Relaxed structures: Fm-3m Pt(111) on I-42d AgAlTe2(101)

13 cells of Pt(111) on 2 of AgAlTe2(101), with [1-32] along [11-1]; the film is strained by +2.8% and −3.8% in the plane and +0.8% along its normal. The learned potential PET-MAD placed the film on the substrate, for up to three pairs of terminations. DFT then relaxed up to 6 Å on each side of the interface, with the rest of the substrate held and the rest of the film rigid, and the same atoms of each slab alone.

The interface (Ag16Al16Pt78Te32), relaxed in r2SCAN+rVV10:
142
Lattice="-3.1689 6.7986 0 -9.5066 -6.7986 0 0 0 48" pbc="T T F"
Te -5.392 -2.876 6.962
Te -2.223 3.923 6.962
Ag -9.743 -4.374 7.78
Ag -6.574 2.425 7.78
Ag -9.886 -1.518 8.433
Ag -3.548 -1.518 8.433
Te -10.927 1.103 8.892
Te -4.589 1.103 8.892
Al -6.248 -3.535 9.31
Al -3.079 3.264 9.31
Te -7.747 -1.505 10.132
Te -4.579 5.293 10.132
Al -9.491 -6.187 10.811
Al -6.322 0.611 10.811
Te -7.912 2.606 11.382
Te -1.575 2.606 11.382
Ag -9.507 -2.064 12.214
Ag -3.169 -2.064 12.214
Te -11.22 0.005 12.915
Te -4.882 0.005 12.915
Ag -9.507 2.074 13.616
Ag -3.169 2.074 13.616
Te -7.922 -2.596 14.43
Te -4.753 4.203 14.43
Al -6.338 -0.587 15.018
Al -3.169 6.212 15.018
Te -7.794 1.482 15.718
Te -1.456 1.482 15.718
Al -9.507 -3.247 16.419
Al -6.338 3.551 16.419
Te -11.091 -1.238 17.007
Te -4.753 -1.238 17.007
Ag -9.507 0.89 17.821
Ag -3.169 0.89 17.821
Te -8.051 -3.839 18.522
Te -4.882 2.959 18.522
Ag -6.338 -1.77 19.223
Ag -3.169 5.028 19.223
Te -7.922 0.359 20.038
Te -1.584 0.359 20.038
Al -9.507 -4.431 20.625
Al -6.338 2.368 20.625
Te -10.963 -2.362 21.326
Te -4.625 -2.362 21.326
Al -9.507 -0.293 22.027
Al -3.169 -0.293 22.027
Te -7.922 -5.083 22.614
Te -4.753 1.716 22.614
Ag -6.602 -2.662 23.294
Ag -3.154 3.851 23.438
Te -1.69 -0.849 24.107
Te -8.502 -0.978 24.279
Ag -6.49 0.813 24.538
Ag -9.28 -5.724 24.949
Te -7.951 3.136 25.318
Te -1.529 3.095 25.639
Al -3.409 -1.547 25.975
Te -4.814 0.474 26.847
Te -7.467 -1.778 27.502
Te -11.038 0.616 27.53
Te -4.611 4.436 27.571
Al -2.762 2.008 27.721
Al -10.09 -2.575 27.781
Al -8.194 2.837 27.864
Pt -5.847 -2.433 29.549
Pt -3.207 -2.01 29.533
Pt -5.08 0.109 29.466
Pt -9.677 1.712 29.499
Pt -9.331 -5.619 29.593
Pt -8.478 -3.089 29.642
Pt -10.483 -0.97 29.575
Pt -2.42 0.564 29.63
Pt -4.332 2.682 29.639
Pt -7.83 -0.376 29.658
Pt -6.92 2.132 29.704
Pt -1.701 3.197 29.66
Pt -3.634 5.392 29.764
Pt -4.655 -1.46 31.833
Pt -8.078 -4.58 31.921
Pt -10.034 -2.461 31.927
Pt -9.289 0.131 31.934
Pt -6.592 0.612 31.943
Pt -3.942 1.181 31.921
Pt -1.222 1.67 31.947
Pt -8.584 2.724 31.871
Pt -7.345 -1.974 31.961
Pt -2.003 -0.931 31.983
Pt -11.986 -0.395 31.965
Pt -5.885 3.266 31.975
Pt -3.194 3.779 32
Pt -9.598 -4.01 34.195
Pt -6.918 -3.508 34.193
Pt -4.266 -2.971 34.179
Pt -11.543 -1.93 34.222
Pt -8.866 -1.393 34.221
Pt -6.179 -0.894 34.202
Pt -3.521 -0.372 34.174
Pt -0.828 0.161 34.23
Pt -10.819 0.689 34.19
Pt -8.134 1.214 34.193
Pt -5.459 1.723 34.211
Pt -2.774 2.237 34.209
Pt -4.738 4.334 34.241
Pt -9.198 -5.563 36.458
Pt -8.467 -2.948 36.458
Pt -5.786 -2.425 36.458
Pt -3.104 -1.902 36.458
Pt -10.417 -0.856 36.458
Pt -7.736 -0.333 36.458
Pt -5.054 0.19 36.458
Pt -2.373 0.713 36.458
Pt -9.686 1.759 36.458
Pt -7.005 2.282 36.458
Pt -4.323 2.805 36.458
Pt -1.642 3.328 36.458
Pt -3.592 5.42 36.458
Pt -8.021 -4.479 38.72
Pt -9.972 -2.388 38.72
Pt -7.29 -1.865 38.72
Pt -4.609 -1.342 38.72
Pt -1.927 -0.819 38.72
Pt -11.922 -0.296 38.72
Pt -9.24 0.227 38.72
Pt -6.559 0.75 38.72
Pt -3.878 1.273 38.72
Pt -1.196 1.796 38.72
Pt -8.509 2.842 38.72
Pt -5.828 3.365 38.72
Pt -3.146 3.888 38.72
Pt -9.523 -3.913 41.019
Pt -6.842 -3.39 41.019
Pt -4.16 -2.867 41.019
Pt -11.473 -1.821 41.019
Pt -8.792 -1.298 41.019
Pt -6.111 -0.775 41.019
Pt -3.429 -0.252 41.019
Pt -0.748 0.27 41.019
Pt -10.742 0.793 41.019
Pt -8.061 1.317 41.019
Pt -5.379 1.839 41.019
Pt -2.698 2.362 41.019
Pt -4.648 4.454 41.019

The strained slab of Fm-3m Pt(111) alone (Pt78), relaxed in r2SCAN+rVV10:
78
Lattice="-3.1689 6.7986 0 -9.5066 -6.7986 0 0 0 25.6" pbc="T T F"
Pt -9.274 -5.646 7.164
Pt -8.545 -3.031 7.164
Pt -5.863 -2.508 7.164
Pt -3.182 -1.985 7.164
Pt -10.494 -0.939 7.163
Pt -7.813 -0.416 7.163
Pt -5.131 0.107 7.163
Pt -2.449 0.629 7.163
Pt -9.762 1.675 7.164
Pt -7.081 2.198 7.164
Pt -4.4 2.722 7.164
Pt -1.719 3.245 7.164
Pt -3.669 5.337 7.163
Pt -8.085 -4.565 9.443
Pt -10.035 -2.473 9.444
Pt -7.354 -1.951 9.444
Pt -4.672 -1.428 9.444
Pt -1.991 -0.905 9.444
Pt -11.985 -0.382 9.444
Pt -9.303 0.141 9.444
Pt -6.622 0.664 9.443
Pt -3.941 1.187 9.443
Pt -1.259 1.71 9.443
Pt -8.572 2.756 9.443
Pt -5.891 3.279 9.443
Pt -3.21 3.802 9.444
Pt -9.591 -4.022 11.688
Pt -6.909 -3.499 11.688
Pt -4.228 -2.977 11.688
Pt -11.541 -1.93 11.688
Pt -8.86 -1.408 11.688
Pt -6.178 -0.885 11.688
Pt -3.497 -0.361 11.688
Pt -0.815 0.162 11.688
Pt -10.809 0.684 11.688
Pt -8.128 1.207 11.688
Pt -5.447 1.73 11.688
Pt -2.765 2.253 11.688
Pt -4.716 4.345 11.688
Pt -9.142 -5.563 13.931
Pt -8.411 -2.948 13.931
Pt -5.729 -2.425 13.931
Pt -3.048 -1.902 13.931
Pt -10.361 -0.856 13.931
Pt -7.679 -0.333 13.931
Pt -4.998 0.19 13.931
Pt -2.317 0.713 13.931
Pt -9.629 1.759 13.931
Pt -6.948 2.281 13.931
Pt -4.267 2.804 13.931
Pt -1.585 3.327 13.931
Pt -3.535 5.419 13.931
Pt -7.965 -4.48 16.193
Pt -9.915 -2.388 16.193
Pt -7.234 -1.865 16.193
Pt -4.552 -1.342 16.193
Pt -1.871 -0.819 16.193
Pt -11.865 -0.296 16.193
Pt -9.184 0.227 16.193
Pt -6.502 0.75 16.193
Pt -3.821 1.273 16.193
Pt -1.14 1.796 16.193
Pt -8.452 2.842 16.193
Pt -5.771 3.365 16.193
Pt -3.09 3.888 16.193
Pt -9.467 -3.913 18.492
Pt -6.785 -3.391 18.492
Pt -4.104 -2.868 18.492
Pt -11.417 -1.822 18.492
Pt -8.735 -1.299 18.492
Pt -6.054 -0.776 18.492
Pt -3.373 -0.253 18.492
Pt -0.691 0.27 18.492
Pt -10.685 0.793 18.492
Pt -8.004 1.316 18.492
Pt -5.323 1.839 18.492
Pt -2.641 2.362 18.492
Pt -4.591 4.454 18.492

The interface (Ag16Al16Pt78Te32), relaxed in r2SCAN+rVV10:
142
Lattice="-3.1689 6.7986 0 -9.5066 -6.7986 0 0 0 48" pbc="T T F"
Te -11.02 1.178 6.872
Te -4.682 1.178 6.872
Te -7.873 -1.415 7.83
Te -4.704 5.383 7.83
Al -6.754 -3.708 8.124
Al -3.585 3.091 8.124
Al -9.503 -6.289 8.748
Al -6.334 0.51 8.748
Te -7.792 2.64 9.478
Te -1.454 2.64 9.478
Ag -9.36 -1.937 10.126
Ag -3.022 -1.937 10.126
Te -11.242 -0.021 10.898
Te -4.904 -0.021 10.898
Ag -9.527 2.061 11.577
Ag -3.189 2.061 11.577
Te -7.922 -2.596 12.42
Te -4.753 4.203 12.42
Al -6.338 -0.587 13.007
Al -3.169 6.212 13.007
Te -7.794 1.482 13.708
Te -1.456 1.482 13.708
Al -9.507 -3.247 14.409
Al -6.338 3.551 14.409
Te -11.091 -1.238 14.996
Te -4.753 -1.238 14.996
Ag -9.507 0.89 15.811
Ag -3.169 0.89 15.811
Te -8.051 -3.839 16.512
Te -4.882 2.959 16.512
Ag -6.338 -1.77 17.212
Ag -3.169 5.028 17.212
Te -7.922 0.359 18.027
Te -1.584 0.359 18.027
Al -9.507 -4.431 18.614
Al -6.338 2.368 18.614
Te -10.963 -2.362 19.315
Te -4.625 -2.362 19.315
Al -9.507 -0.293 20.016
Al -3.169 -0.293 20.016
Te -7.922 -5.083 20.603
Te -4.753 1.716 20.603
Ag -6.338 -2.954 21.418
Ag -3.169 3.845 21.418
Te -8.051 -0.885 22.119
Te -1.713 -0.885 22.119
Ag -9.507 -5.615 22.82
Ag -6.338 1.184 22.82
Te -7.86 3.341 23.594
Te -1.648 3.26 23.657
Al -9.537 -1.541 24.156
Al -3.151 -1.408 24.262
Te -10.984 0.524 24.935
Te -4.711 0.591 25.053
Al -6.306 -4.194 25.521
Al -3.298 2.727 25.683
Te -7.715 -2.052 25.955
Te -4.693 4.881 26.25
Ag -5.832 -0.446 27.442
Ag -3.91 -2.533 27.484
Ag -9.873 -1.99 27.525
Ag -11.91 -0.013 27.472
Te -1.473 2.107 27.541
Te -8.147 1.602 27.651
Pt -11.095 -3.125 29.714
Pt -5.651 -2.103 29.715
Pt -7.594 -0.107 29.745
Pt -2.274 1.003 29.735
Pt -9.655 2.122 29.701
Pt -9.098 -5.243 29.79
Pt -8.351 -2.653 29.779
Pt -2.976 -1.562 29.832
Pt -10.316 -0.512 29.787
Pt -4.904 0.526 29.81
Pt -6.854 2.588 29.761
Pt -4.239 3.14 29.774
Pt -3.509 5.728 29.771
Pt -7.892 -4.171 32.042
Pt -5.244 -3.63 32.034
Pt -9.873 -2.075 32.039
Pt -9.133 0.539 32.038
Pt -7.186 -1.542 32.053
Pt -4.517 -1.023 32.086
Pt -1.834 -0.478 32.073
Pt -11.827 0.026 32.071
Pt -6.466 1.068 32.071
Pt -3.776 1.588 32.066
Pt -1.085 2.131 32.068
Pt -5.733 3.673 32.061
Pt -3.045 4.207 32.053
Pt -9.443 -3.606 34.316
Pt -6.767 -3.079 34.301
Pt -4.086 -2.566 34.314
Pt -11.394 -1.52 34.299
Pt -8.723 -0.989 34.316
Pt -6.045 -0.465 34.316
Pt -3.357 0.057 34.325
Pt -0.676 0.575 34.319
Pt -10.669 1.103 34.306
Pt -7.997 1.626 34.307
Pt -5.309 2.149 34.317
Pt -2.621 2.671 34.31
Pt -4.571 4.755 34.313
Pt -9.038 -5.153 36.563
Pt -10.988 -3.062 36.563
Pt -8.307 -2.539 36.563
Pt -5.625 -2.016 36.563
Pt -2.944 -1.493 36.563
Pt -10.257 -0.447 36.563
Pt -7.576 0.076 36.563
Pt -4.894 0.599 36.563
Pt -2.213 1.122 36.563
Pt -9.526 2.168 36.563
Pt -6.844 2.691 36.563
Pt -4.163 3.214 36.563
Pt -3.432 5.829 36.563
Pt -7.861 -4.07 38.825
Pt -5.18 -3.547 38.825
Pt -9.811 -1.978 38.825
Pt -7.13 -1.455 38.825
Pt -4.448 -0.932 38.825
Pt -1.767 -0.409 38.825
Pt -11.761 0.114 38.825
Pt -9.08 0.637 38.825
Pt -6.399 1.16 38.825
Pt -3.717 1.683 38.825
Pt -1.036 2.205 38.825
Pt -5.667 3.774 38.825
Pt -2.986 4.297 38.825
Pt -9.363 -3.504 41.124
Pt -6.681 -2.981 41.124
Pt -4 -2.458 41.124
Pt -11.313 -1.412 41.124
Pt -8.632 -0.889 41.124
Pt -5.95 -0.366 41.124
Pt -3.269 0.157 41.124
Pt -0.587 0.68 41.124
Pt -10.582 1.203 41.124
Pt -7.9 1.726 41.124
Pt -5.219 2.249 41.124
Pt -2.538 2.772 41.124
Pt -4.488 4.864 41.124
